Relaxed structures from a DFT study of the Σ31 (7-32)[11-2] symmetric tilt grain boundary in diamond-cubic Si

They can include metastable forms and reference structures, such as a clean host or a free molecule. Learned potentials proposed many of the starting structures, and made any amorphous part.

One form of the boundary (Si176), relaxed in r2SCAN:
176
Lattice="6.6678 0 0 -2.2226 17.5008 0 0 0 30.8249" pbc="T T T"
Si -1.179 15.989 0.166
Si 2.166 2.79 0.433
Si -0.029 12.287 0.478
Si 1.061 16.681 0.456
Si 2.193 13.017 0.825
Si 1.046 8.667 0.893
Si 3.279 9.358 1.179
Si 2.154 4.961 1.359
Si 4.397 5.632 1.636
Si 3.314 1.202 1.679
Si 2.167 15.145 1.875
Si 5.536 1.897 2.032
Si 4.379 15.865 2.248
Si 3.306 11.454 2.257
Si 4.384 7.803 2.524
Si -1.124 12.14 2.581
Si 5.519 4.043 3.005
Si -0.078 8.513 2.95
Si 1.037 4.824 3.432
Si -0.048 0.395 3.48
Si -1.139 14.292 3.536
Si 2.189 1.072 3.722
Si -0.018 10.599 4.018
Si 1.059 15.024 3.981
Si 0.995 6.998 4.396
Si 2.196 11.29 4.371
Si 3.253 7.659 4.534
Si 2.163 3.184 4.722
Si 4.392 3.841 5.066
Si 1.091 17.116 5.157
Si 2.174 13.452 5.331
Si 5.528 0.293 5.618
Si 4.42 14.185 5.574
Si 3.335 9.675 5.724
Si 4.346 6.039 5.792
Si -1.14 10.433 6.084
Si -0.259 6.849 6.42
Si 5.494 2.452 6.669
Si 1.101 3.092 6.812
Si -1.228 12.592 6.923
Si 4.531 16.179 6.864
Si 0.042 17.062 7.274
Si 0.967 13.285 7.354
Si 1.009 5.291 7.585
Si 3.103 6.307 7.692
Si -0.925 8.721 7.752
Si 3.341 8.644 7.902
Si 2.173 1.716 8.455
Si 1.198 15.407 8.468
Si 4.329 2.652 8.817
Si 4.182 12.888 8.843
Si 3.562 15.226 8.785
Si 2.03 12.001 9.029
Si 3.607 4.912 9.482
Si 2.194 9.68 9.681
Si 1.248 4.799 9.85
Si 0.077 8.663 9.932
Si 1.079 2.555 10.511
Si 0.242 15.471 10.592
Si -1.249 12.257 10.74
Si 0.878 13.166 10.719
Si 4.542 15.688 10.849
Si 5.501 1.97 10.874
Si 0.139 6.486 11.04
Si 4.628 5.643 11.436
Si -1.114 10.045 11.461
Si 3.332 9.382 11.768
Si 3.398 17.368 12.029
Si 4.336 13.741 12.147
Si 4.537 3.491 12.434
Si 1.239 16.506 12.476
Si 2.266 2.755 12.635
Si 2.188 12.976 12.588
Si 3.383 7.207 12.729
Si 1.177 6.505 13.137
Si 2.258 10.794 13.332
Si 0.011 10.152 13.558
Si 2.292 0.655 13.745
Si 1.133 14.584 13.847
Si 0.047 0.014 14.14
Si 1.158 4.324 14.098
Si -1.099 13.892 14.109
Si 5.607 3.624 14.538
Si 0.047 8.014 14.539
Si 4.486 7.329 14.836
Si -1.072 11.715 14.988
Si 3.39 10.977 15.374
Si 4.45 15.483 15.386
Si 5.624 1.512 15.578
Si 2.279 14.711 15.845
Si 3.385 0.82 15.868
Si 4.474 5.214 15.89
Si 2.252 4.484 16.237
Si 3.4 8.834 16.305
Si 1.167 8.143 16.592
Si 2.291 12.54 16.771
Si 0.049 11.868 17.048
Si 1.131 16.298 17.092
Si 2.278 2.356 17.287
Si -1.091 15.604 17.444
Si 0.066 1.636 17.66
Si 1.139 6.047 17.669
Si 0.061 9.698 17.937
Si 5.569 5.361 17.994
Si 4.523 8.987 18.363
Si -1.074 13.457 18.418
Si 3.408 12.677 18.844
Si 5.584 3.209 18.949
Si 4.494 17.106 18.893
Si 2.256 16.429 19.135
Si 3.387 2.477 19.393
Si 4.463 6.901 19.431
Si 2.249 6.21 19.784
Si 3.45 10.503 19.809
Si 1.192 9.842 19.947
Si 2.282 14.316 20.135
Si 0.054 13.66 20.478
Si 3.354 0.385 20.569
Si 2.271 4.049 20.744
Si 0.025 3.316 20.987
Si -1.083 17.208 21.03
Si 1.11 7.826 21.137
Si 0.099 11.462 21.205
Si 5.585 7.068 21.496
Si 4.704 10.652 21.833
Si -1.049 15.048 22.082
Si 3.344 14.408 22.224
Si -0.086 1.322 22.276
Si 5.673 4.908 22.335
Si 4.403 0.438 22.687
Si 3.478 4.215 22.766
Si 3.436 12.21 22.998
Si 1.342 11.194 23.104
Si 5.37 8.78 23.165
Si 1.104 8.857 23.314
Si 3.247 2.094 23.881
Si 2.273 15.785 23.867
Si 0.883 2.275 24.197
Si 0.116 14.849 24.23
Si 0.264 4.613 24.255
Si 2.415 5.499 24.441
Si 0.838 12.589 24.895
Si 2.251 7.821 25.093
Si 4.368 8.838 25.344
Si 3.197 12.702 25.262
Si 3.366 14.946 25.924
Si 4.204 2.03 26.005
Si 3.567 4.335 26.131
Si 5.694 5.243 26.152
Si -0.097 1.813 26.262
Si -1.055 15.53 26.286
Si 4.307 11.015 26.452
Si -0.183 11.858 26.849
Si 5.56 7.456 26.873
Si 1.113 8.119 27.18
Si 1.048 0.133 27.441
Si 0.109 3.76 27.559
Si -0.092 14.009 27.846
Si 3.206 0.995 27.889
Si 2.258 4.525 28
Si 2.179 14.746 28.048
Si 1.063 10.294 28.141
Si 3.268 10.995 28.549
Si 2.187 6.707 28.744
Si 4.434 7.349 28.971
Si 2.153 16.846 29.158
Si 3.312 2.917 29.26
Si 5.544 3.609 29.521
Si 3.288 13.177 29.511
Si 4.398 17.487 29.552
Si 4.398 9.487 29.951
Si -1.161 13.876 29.951
Si -0.041 10.172 30.249
Si 5.517 5.786 30.401
Si -0.005 2.018 30.798
Si 1.056 6.524 30.787

One form of the boundary (Si176), relaxed in r2SCAN:
176
Lattice="6.6678 0 0 -2.2226 17.5008 0 0 0 30.8603" pbc="T T T"
Si 0.044 1.656 0.067
Si 1.11 6.063 0.067
Si -1.107 15.622 0.285
Si 2.257 2.377 0.441
Si 1.109 16.327 0.646
Si 0.021 11.887 0.695
Si 2.254 12.579 0.991
Si 1.139 8.155 1.152
Si 3.37 8.852 1.439
Si 2.224 4.501 1.498
Si 4.446 5.233 1.841
Si 3.361 0.847 1.868
Si 2.252 14.748 1.905
Si 5.603 1.534 2.155
Si 4.431 15.505 2.347
Si 3.357 11.001 2.364
Si -1.104 11.735 2.754
Si 4.457 7.344 2.9
Si 5.582 3.646 3.197
Si 0.018 8.026 3.206
Si 0.025 0.037 3.599
Si 1.134 4.341 3.64
Si -1.121 13.916 3.629
Si 1.107 14.62 3.898
Si 2.27 0.681 3.994
Si -0.023 10.167 4.182
Si 2.218 10.821 4.399
Si 1.149 6.517 4.609
Si 3.354 7.223 5.003
Si 2.244 2.777 5.107
Si 2.165 13.005 5.143
Si 4.515 3.515 5.304
Si 1.216 16.538 5.27
Si 4.313 13.768 5.59
Si 3.376 17.397 5.72
Si 3.302 9.405 5.942
Si 4.599 5.665 6.298
Si -1.171 10.068 6.271
Si 0.107 6.497 6.706
Si 5.485 2.007 6.874
Si 4.521 15.71 6.896
Si -1.269 12.28 6.988
Si 0.851 13.206 7.006
Si 1.069 2.577 7.238
Si 0.22 15.503 7.154
Si 0.006 8.679 7.783
Si 1.215 4.819 7.917
Si 2.111 9.733 7.97
Si 3.568 4.987 8.263
Si 2.006 12.032 8.674
Si 4.318 2.702 8.936
Si 4.174 12.88 8.895
Si 3.56 15.221 8.963
Si 2.181 1.711 9.285
Si 1.196 15.404 9.274
Si 3.08 6.406 10.056
Si 2.427 8.724 10.056
Si 1.057 5.235 10.206
Si 0.034 8.751 10.215
Si 0.968 13.281 10.382
Si 0.053 17.057 10.47
Si -1.214 12.545 10.805
Si 4.544 16.161 10.884
Si 1.117 3.045 10.951
Si 5.498 2.448 11.078
Si -0.193 6.762 11.417
Si -1.066 10.359 11.621
Si 4.349 6.074 11.932
Si 3.389 9.658 12.01
Si 5.538 0.279 12.129
Si 4.44 14.149 12.162
Si 2.19 13.431 12.406
Si 1.105 17.095 12.59
Si 4.407 3.861 12.666
Si 2.192 3.161 13.035
Si 3.273 7.655 13.236
Si 1.039 6.937 13.426
Si 2.245 11.271 13.372
Si 0.013 10.568 13.722
Si 1.077 15.001 13.762
Si 2.214 1.049 14.032
Si -1.12 14.267 14.205
Si -0.029 0.379 14.266
Si 1.073 4.773 14.362
Si 5.535 4.03 14.741
Si -0.047 8.491 14.815
Si 4.415 7.789 15.242
Si -1.09 12.115 15.164
Si 3.335 11.438 15.497
Si 4.401 15.844 15.497
Si 5.552 1.879 15.715
Si 2.188 15.124 15.871
Si 3.336 1.174 16.076
Si 4.425 5.614 16.125
Si 2.191 4.922 16.421
Si 3.306 9.345 16.582
Si 1.076 8.649 16.869
Si 2.221 13 16.928
Si 2.194 2.753 17.335
Si -0.001 12.268 17.271
Si 1.084 16.654 17.298
Si -1.158 15.967 17.585
Si 0.015 1.996 17.778
Si 1.088 6.5 17.794
Si 5.549 5.766 18.185
Si -0.012 10.156 18.33
Si 4.427 9.474 18.636
Si -1.137 13.855 18.627
Si 4.42 17.463 19.03
Si 5.567 3.585 19.059
Si 3.311 13.16 19.07
Si 3.338 2.881 19.328
Si 2.175 16.82 19.424
Si 4.468 7.334 19.612
Si 2.227 6.679 19.829
Si 3.296 10.984 20.039
Si 1.091 10.278 20.433
Si 2.201 14.724 20.537
Si 2.28 4.496 20.573
Si 3.229 0.963 20.7
Si -0.069 13.986 20.734
Si 0.132 3.733 21.02
Si 1.069 0.104 21.15
Si 1.143 8.096 21.372
Si 5.616 7.433 21.701
Si -0.154 11.835 21.728
Si 4.338 11.004 22.136
Si -0.076 1.79 22.326
Si -1.04 15.494 22.304
Si 3.594 4.295 22.436
Si 5.714 5.221 22.418
Si 4.225 1.997 22.584
Si 3.376 14.924 22.668
Si 4.44 8.822 23.213
Si 3.23 12.682 23.347
Si 2.334 7.768 23.4
Si 0.878 12.514 23.693
Si 2.44 5.469 24.104
Si 0.271 4.62 24.325
Si 0.885 2.28 24.393
Si 0.128 14.799 24.366
Si 3.249 2.097 24.704
Si 2.265 15.79 24.715
Si 2.018 8.777 25.486
Si 1.365 11.094 25.486
Si 4.411 8.75 25.645
Si 3.388 12.266 25.636
Si 3.478 4.22 25.812
Si 4.393 0.444 25.901
Si 5.659 4.956 26.235
Si -0.099 1.34 26.314
Si 3.328 14.456 26.381
Si -1.053 15.053 26.508
Si 4.638 10.739 26.847
Si 5.511 7.141 27.051
Si 1.056 7.843 27.441
Si 0.096 11.427 27.362
Si 0.005 3.352 27.593
Si -1.093 17.222 27.56
Si 2.255 4.07 27.836
Si 3.34 0.406 28.02
Si 0.038 13.64 28.096
Si 2.253 14.34 28.465
Si 1.172 9.846 28.666
Si 2.2 6.229 28.802
Si 3.406 10.564 28.856
Si 3.368 2.499 29.193
Si 4.432 6.933 29.152
Si 2.231 16.452 29.462
Si 5.565 3.234 29.635
Si 4.474 17.122 29.696
Si 3.372 12.728 29.792
Si 4.492 9.01 30.246
Si -1.09 13.471 30.171
Si 5.536 5.386 30.594
Si 0.03 9.712 30.672

One form of the boundary (Si176), relaxed in r2SCAN:
176
Lattice="6.6678 0 0 -2.2226 17.5008 0 0 0 30.7275" pbc="T T T"
Si 1.181 2.873 0.118
Si 2.237 7.295 0.141
Si 3.411 3.548 0.502
Si 0.058 16.711 0.558
Si 2.287 17.398 0.879
Si 1.155 12.992 0.994
Si 3.382 13.727 1.281
Si 3.383 5.711 1.412
Si 2.269 9.319 1.367
Si 4.513 10.013 1.599
Si 5.575 6.469 1.795
Si 4.515 1.987 1.936
Si 0.073 2.731 2.207
Si 3.388 15.858 2.276
Si 4.514 12.128 2.616
Si -1.069 16.586 2.611
Si -1.062 8.522 3.023
Si 0.02 4.9 3.111
Si 0.047 12.85 3.107
Si 2.256 5.567 3.426
Si 1.166 9.163 3.473
Si 1.161 1.196 3.667
Si 3.415 1.773 4.037
Si 0.049 15.066 3.999
Si 2.285 15.711 4.343
Si 1.14 11.276 4.565
Si 2.353 7.529 4.736
Si 3.42 11.965 4.69
Si 3.302 3.98 4.758
Si 5.465 4.781 5.098
Si 4.51 8.424 5.131
Si 4.574 0.245 5.526
Si 3.476 14.121 5.583
Si 0.082 1.106 5.79
Si -1.088 15.021 6.048
Si 5.681 6.791 6.319
Si 4.389 10.526 6.308
Si -0.158 3.325 6.565
Si 1.982 4.216 6.64
Si 1.365 6.556 6.644
Si -0.054 11.168 6.692
Si -0.986 17.119 7.241
Si 0.078 13.431 7.268
Si 2.455 13.513 7.548
Si 1.382 17.198 7.66
Si 3.228 11.358 8.326
Si 5.296 4.2 8.427
Si 4.688 6.554 8.403
Si 3.118 3.405 8.54
Si 2.331 6.836 8.731
Si 1.055 10.534 8.776
Si 2.031 15.239 9.015
Si 3.168 1.229 9.367
Si -0.011 14.18 9.49
Si 1.027 0.291 9.594
Si 1.154 8.453 9.933
Si 2.067 4.862 9.98
Si -0.092 4.037 10.329
Si 5.64 7.587 10.303
Si 0.02 12.018 10.349
Si 4.392 11.4 10.466
Si -1.218 15.751 10.729
Si 3.225 15.17 11.036
Si -0.092 1.834 11.059
Si 4.339 1.274 11.427
Si 4.432 9.249 11.539
Si 5.515 5.635 11.635
Si 3.265 12.946 11.933
Si 3.278 4.968 11.962
Si 2.218 8.582 12.037
Si 1.082 12.188 12.434
Si 2.113 16.656 12.456
Si -0.085 15.901 12.782
Si 3.266 2.804 12.875
Si 1.047 2.038 13.141
Si 2.164 6.537 13.266
Si 1.105 10.078 13.446
Si -0.03 5.775 13.649
Si -1.144 9.394 13.666
Si -0.062 13.779 13.781
Si 4.372 13.069 14.059
Si -1.181 17.442 14.184
Si 3.255 16.769 14.504
Si -0.044 3.608 14.565
Si 5.488 7.367 14.903
Si 4.391 2.937 14.953
Si 4.41 10.921 15.077
Si 3.286 6.65 15.336
Si 2.209 10.206 15.505
Si 3.264 14.628 15.481
Si 4.387 0.79 15.921
Si 1.034 13.953 15.866
Si 2.158 0.103 16.243
Si 3.291 4.508 16.358
Si 1.063 3.773 16.645
Si 2.176 8.182 16.731
Si 1.062 11.789 16.776
Si -0.068 7.488 16.962
Si -1.129 11.032 17.159
Si -0.07 15.514 17.3
Si 1.058 1.642 17.64
Si 4.372 14.77 17.571
Si 5.514 0.914 17.975
Si -0.069 5.373 17.98
Si 5.507 8.979 18.387
Si 4.399 4.651 18.471
Si 4.426 12.601 18.475
Si 3.279 8.338 18.837
Si 2.189 11.934 18.79
Si 3.284 16.305 19.03
Si 4.397 2.435 19.363
Si 1.03 15.727 19.401
Si 2.161 1.79 19.706
Si 3.305 6.225 19.928
Si 1.025 5.535 20.054
Si 2.092 9.972 20.1
Si 1.144 13.521 20.122
Si -0.065 9.077 20.495
Si -1.02 12.719 20.461
Si 0.969 3.38 20.947
Si -0.129 17.256 20.89
Si 4.363 16.394 21.153
Si 5.533 2.48 21.411
Si 0.056 6.975 21.672
Si -1.235 10.709 21.683
Si 4.603 14.175 21.929
Si 3.08 10.944 22.008
Si 2.464 13.284 22.003
Si 4.5 6.333 22.056
Si 5.431 0.382 22.605
Si 4.367 4.07 22.632
Si 1.991 3.988 22.912
Si 3.063 0.303 23.023
Si 1.217 6.143 23.69
Si -0.243 10.947 23.767
Si -0.851 13.301 23.791
Si 1.327 14.096 23.904
Si 3.39 6.967 24.14
Si 2.114 10.664 24.095
Si 2.415 2.262 24.378
Si 1.277 16.272 24.73
Si 4.456 3.321 24.853
Si 3.419 17.209 24.958
Si 3.292 9.047 25.297
Si 2.378 12.639 25.343
Si 4.425 5.483 25.712
Si -1.195 9.914 25.667
Si 4.537 13.463 25.693
Si 0.053 6.101 25.83
Si 5.664 1.75 26.093
Si 1.22 2.331 26.399
Si 4.537 15.667 26.423
Si 0.106 16.227 26.79
Si 0.013 8.252 26.903
Si -1.07 11.866 26.999
Si 1.18 4.555 27.297
Si 1.167 12.532 27.326
Si 2.227 8.919 27.401
Si 2.332 0.845 27.82
Si 3.364 5.313 27.798
Si 4.53 1.6 28.146
Si 1.179 14.697 28.239
Si 3.398 15.462 28.505
Si 2.281 10.964 28.63
Si 3.34 7.423 28.81
Si 5.589 8.107 29.03
Si 4.476 11.726 29.012
Si 4.507 3.722 29.144
Si 0.073 4.431 29.422
Si 5.626 0.059 29.547
Si 1.19 0.732 29.868
Si 4.489 13.893 29.929
Si -1.043 10.134 30.267
Si 0.054 14.564 30.317
Si 0.035 6.58 30.44
Si 1.159 10.851 30.7

The cleaved cell (Si176), relaxed in r2SCAN:
176
Lattice="6.6678 0 0 -2.2226 17.5008 0 0 0 43.8249" pbc="T T F"
Si 1.999 11.375 6.664
Si 3.601 15.023 6.893
Si 2.073 1.167 7.347
Si 3.765 12.705 7.286
Si 3.618 4.843 7.601
Si 1.479 15.021 7.687
Si 3.816 2.52 7.922
Si -0.022 8.475 8.034
Si 1.947 9.632 8.223
Si 1.024 12.839 8.253
Si 1.496 4.809 8.392
Si 0.097 16.664 8.608
Si -1.158 12.158 8.703
Si 1.085 2.621 8.946
Si 4.574 15.787 8.922
Si 0.115 6.461 9.29
Si 5.546 1.977 9.373
Si 4.599 5.594 9.627
Si -1.027 9.989 9.58
Si 3.434 9.286 9.967
Si 4.462 13.742 10.111
Si 2.209 13.025 10.348
Si 3.383 17.318 10.29
Si 1.171 16.657 10.717
Si 4.5 3.548 10.808
Si 3.414 7.151 10.971
Si 2.24 2.858 11.057
Si 1.198 6.471 11.382
Si 2.277 10.877 11.359
Si 0.048 10.169 11.687
Si 1.124 14.548 11.774
Si 2.282 0.726 12.08
Si -1.081 13.84 12.17
Si -2.164 17.493 12.374
Si 1.152 4.382 12.484
Si 0.071 8.041 12.715
Si 5.615 3.657 12.876
Si 4.519 7.325 13.057
Si -1.055 11.703 13.124
Si 3.388 11.01 13.453
Si 4.472 15.422 13.503
Si 5.626 1.499 13.814
Si 2.26 14.684 13.84
Si 3.391 0.844 14.154
Si 4.483 5.249 14.187
Si 3.396 8.872 14.445
Si 2.272 4.522 14.565
Si 1.179 8.155 14.777
Si 2.288 12.555 14.871
Si 0.054 11.874 15.193
Si 1.142 16.242 15.206
Si 2.288 2.373 15.563
Si -1.087 15.565 15.581
Si 0.077 1.634 15.884
Si 1.146 6.094 15.934
Si 0.065 9.715 16.106
Si 5.588 5.386 16.26
Si 4.521 9.017 16.516
Si -1.065 13.444 16.583
Si 3.404 12.684 16.969
Si -2.165 17.075 17.052
Si 5.593 3.213 17.17
Si 2.26 16.394 17.27
Si 3.402 2.484 17.641
Si 4.463 6.945 17.639
Si 2.263 6.24 18.027
Si 3.447 10.522 17.967
Si 1.194 9.851 18.123
Si 2.288 14.302 18.296
Si 0.058 13.654 18.647
Si 3.367 0.357 18.735
Si 2.279 4.065 18.969
Si 0.038 3.32 19.198
Si -1.077 17.192 19.197
Si 1.115 7.853 19.348
Si 0.101 11.464 19.386
Si 5.59 7.093 19.697
Si 4.702 10.66 20.002
Si -1.043 15.041 20.254
Si 3.35 14.401 20.391
Si -0.074 1.311 20.458
Si 5.676 4.923 20.528
Si 4.412 0.425 20.859
Si 3.488 4.225 20.98
Si 3.44 12.211 21.18
Si 1.344 11.205 21.288
Si 5.366 8.798 21.357
Si 1.097 8.876 21.519
Si 2.281 15.778 22.039
Si 3.255 2.087 22.061
Si 0.889 2.27 22.382
Si 0.268 4.614 22.444
Si 0.122 14.851 22.404
Si 2.415 5.504 22.648
Si 0.841 12.594 23.077
Si 2.247 7.829 23.291
Si 3.201 12.7 23.447
Si 4.365 8.842 23.533
Si 3.375 14.947 24.098
Si 4.208 2.029 24.189
Si 3.57 4.334 24.333
Si 5.695 5.247 24.339
Si -0.093 1.814 24.449
Si -1.048 15.539 24.458
Si 4.309 11.011 24.639
Si -0.179 11.854 25.028
Si 5.557 7.459 25.063
Si 1.11 8.12 25.377
Si 1.051 0.136 25.632
Si 0.113 3.765 25.742
Si -0.08 14.012 26.006
Si 3.211 1 26.074
Si 2.26 4.522 26.204
Si 2.187 14.75 26.223
Si 1.06 10.297 26.336
Si 3.273 10.983 26.735
Si 2.185 6.708 26.942
Si 4.431 7.355 27.163
Si 2.155 16.854 27.34
Si 3.317 2.911 27.464
Si 5.546 3.625 27.699
Si 3.302 13.168 27.668
Si 4.398 17.492 27.748
Si -1.148 13.877 28.099
Si 4.391 9.483 28.165
Si -0.048 10.174 28.447
Si 5.519 5.797 28.589
Si 0.001 2.041 28.974
Si 1.055 6.533 28.986
Si -1.167 15.973 29.16
Si 2.173 2.788 29.468
Si -0.023 12.306 29.467
Si 1.06 16.696 29.463
Si 2.211 12.987 29.795
Si 1.039 8.677 29.925
Si 3.277 9.353 30.232
Si 2.151 4.964 30.38
Si 4.386 5.659 30.642
Si 3.324 1.207 30.737
Si 2.174 15.112 30.803
Si 5.537 1.947 31.027
Si 4.379 15.812 31.227
Si 3.322 11.464 31.282
Si 4.363 7.794 31.601
Si -1.108 12.176 31.575
Si 5.509 4.095 32.029
Si -0.102 8.517 31.973
Si 0.01 0.381 32.345
Si 1.044 4.829 32.462
Si -1.18 14.298 32.636
Si 2.21 1.061 32.809
Si 1.078 15.004 32.894
Si -0.003 10.63 32.982
Si 0.993 7.009 33.421
Si 2.215 11.26 33.402
Si 3.251 7.651 33.639
Si 2.086 3.19 33.832
Si 4.308 3.941 34.097
Si 1.156 17.026 34.16
Si 2.113 13.419 34.32
Si 5.601 0.371 34.46
Si 4.315 14.108 34.742
Si 3.36 9.667 34.831
Si -1.117 10.732 35.021
Si 5.941 2.615 35.08
Si 4.223 6.058 35.062
Si -0.309 6.933 35.433
Si -1.873 16.266 35.359
Si 0.358 13.909 35.777
Si 1.261 3.167 36.094
Si 0.229 16.229 36.186
Si 1.305 5.534 36.307
Si 5.411 8.887 36.352
Si -1.445 12.637 36.365
Si 3.16 6.564 37.085
Si 3.212 8.97 37.161

The cleaved cell (Si176), relaxed in r2SCAN:
176
Lattice="6.6678 0 0 -2.2226 17.5008 0 0 0 43.8249" pbc="T T F"
Si 2.031 11.445 6.682
Si 3.692 15.062 6.899
Si 3.828 12.743 7.289
Si 3.47 4.306 7.567
Si 1.575 15.131 7.673
Si -0.034 8.489 8.014
Si 1.934 9.657 8.209
Si 1.068 12.942 8.243
Si 3.142 1.831 8.314
Si 1.396 4.754 8.372
Si 0.283 16.885 8.524
Si -1.099 12.202 8.698
Si -1.974 15.93 8.884
Si 0.959 2.642 9.085
Si 0.011 6.425 9.219
Si 5.328 1.854 9.484
Si 4.485 5.459 9.473
Si -1.024 10.014 9.55
Si 3.438 9.272 9.927
Si 4.533 13.826 10.067
Si 2.267 13.073 10.325
Si 3.437 17.267 10.397
Si 1.203 16.656 10.73
Si 4.446 3.531 10.852
Si 3.367 7.088 10.866
Si 2.18 2.866 11.152
Si 1.131 6.461 11.313
Si 2.294 10.892 11.312
Si 0.054 10.183 11.655
Si 1.131 14.542 11.772
Si 2.305 0.718 12.117
Si -1.072 13.848 12.163
Si -2.123 17.477 12.45
Si 1.108 4.425 12.523
Si 0.044 8.041 12.669
Si 5.579 3.677 12.897
Si 4.483 7.306 12.978
Si -1.06 11.703 13.1
Si 3.381 11.011 13.423
Si 4.491 15.405 13.538
Si 5.632 1.512 13.833
Si 2.266 14.693 13.842
Si 3.405 0.845 14.184
Si 4.455 5.272 14.193
Si 3.374 8.86 14.39
Si 2.248 4.545 14.587
Si 1.154 8.154 14.74
Si 2.283 12.554 14.853
Si 0.047 11.877 15.175
Si 1.149 16.24 15.223
Si 2.285 2.386 15.569
Si -1.076 15.557 15.608
Si 0.077 1.645 15.899
Si 1.122 6.115 15.942
Si 0.049 9.714 16.08
Si 5.566 5.403 16.263
Si 4.501 9.012 16.474
Si -1.064 13.435 16.589
Si 3.398 12.683 16.956
Si -2.163 17.079 17.061
Si 5.585 3.227 17.171
Si 2.265 16.393 17.283
Si 3.398 2.492 17.645
Si 4.443 6.96 17.636
Si 3.434 10.516 17.94
Si 2.246 6.255 18.028
Si 1.179 9.851 18.103
Si 2.287 14.296 18.298
Si 3.365 0.362 18.738
Si 0.056 13.65 18.65
Si 2.27 4.076 18.964
Si 0.031 3.33 19.197
Si -1.078 17.197 19.204
Si 1.099 7.864 19.347
Si 0.094 11.46 19.38
Si 5.574 7.106 19.693
Si 4.689 10.656 19.984
Si -1.045 15.041 20.255
Si 3.348 14.398 20.392
Si -0.079 1.32 20.457
Si 5.667 4.936 20.521
Si 4.408 0.431 20.862
Si 3.481 4.236 20.972
Si 3.434 12.205 21.174
Si 1.334 11.207 21.283
Si 5.354 8.806 21.358
Si 1.085 8.883 21.518
Si 2.278 15.779 22.038
Si 3.248 2.099 22.054
Si 0.883 2.288 22.377
Si 0.26 4.633 22.437
Si 0.119 14.851 22.405
Si 2.408 5.519 22.635
Si 0.837 12.593 23.075
Si 2.238 7.838 23.29
Si 3.198 12.693 23.445
Si 4.356 8.851 23.536
Si 3.374 14.94 24.095
Si 4.202 2.045 24.18
Si 3.562 4.351 24.318
Si 5.685 5.266 24.33
Si -0.1 1.829 24.442
Si -1.052 15.54 24.456
Si 4.305 11.013 24.651
Si -0.18 11.856 25.03
Si 5.546 7.473 25.072
Si 1.103 8.127 25.376
Si 1.046 0.144 25.617
Si 0.102 3.784 25.73
Si -0.082 14.012 26.007
Si 3.205 1.008 26.062
Si 2.249 4.543 26.184
Si 2.187 14.747 26.221
Si 1.058 10.299 26.34
Si 3.27 10.984 26.752
Si 2.176 6.721 26.946
Si 4.42 7.368 27.177
Si 2.155 16.856 27.321
Si 3.304 2.931 27.436
Si 5.53 3.642 27.682
Si 3.299 13.169 27.679
Si 4.396 17.498 27.73
Si -1.149 13.873 28.103
Si 4.388 9.492 28.197
Si -0.042 10.172 28.454
Si 5.505 5.805 28.599
Si -0.017 2.053 28.944
Si 1.043 6.537 28.99
Si -1.164 15.977 29.142
Si 2.149 2.811 29.429
Si 1.064 16.696 29.441
Si -0.019 12.3 29.471
Si 2.212 12.996 29.814
Si 1.045 8.678 29.94
Si 3.275 9.361 30.279
Si 2.136 4.969 30.381
Si 3.3 1.223 30.668
Si 4.378 5.648 30.659
Si 2.181 15.128 30.811
Si 5.503 1.96 30.982
Si 4.392 15.834 31.212
Si 3.308 11.482 31.332
Si 4.391 7.786 31.619
Si -1.108 12.154 31.576
Si 5.485 4.078 32.039
Si -0.069 8.515 32.005
Si -0.036 0.407 32.311
Si 1.011 4.855 32.453
Si -1.136 14.283 32.568
Si 2.16 1.113 32.709
Si 1.084 14.978 32.891
Si 0.026 10.643 33.004
Si 1.034 7.011 33.446
Si 2.218 11.341 33.491
Si 3.314 7.654 33.681
Si 2.072 3.212 33.786
Si 1.069 17.061 34.04
Si 4.337 3.85 34.106
Si 5.525 0.295 34.376
Si 2.079 13.525 34.449
Si 4.347 14.191 34.648
Si 3.422 9.698 34.866
Si 4.425 5.994 35.039
Si -1.042 10.635 35.09
Si -1.903 16.33 35.379
Si -0.073 6.785 35.532
Si 5.318 2.27 35.591
Si -0.697 12.912 35.661
Si 1.103 3.019 35.964
Si 3.012 1.408 36.198
Si 0.23 16.531 36.221
Si 5.511 8.725 36.394
Si 2.793 6.606 36.553
Si 1.053 14.135 36.572
Si 1.012 5.244 37.046
Si 3.251 8.891 37.143
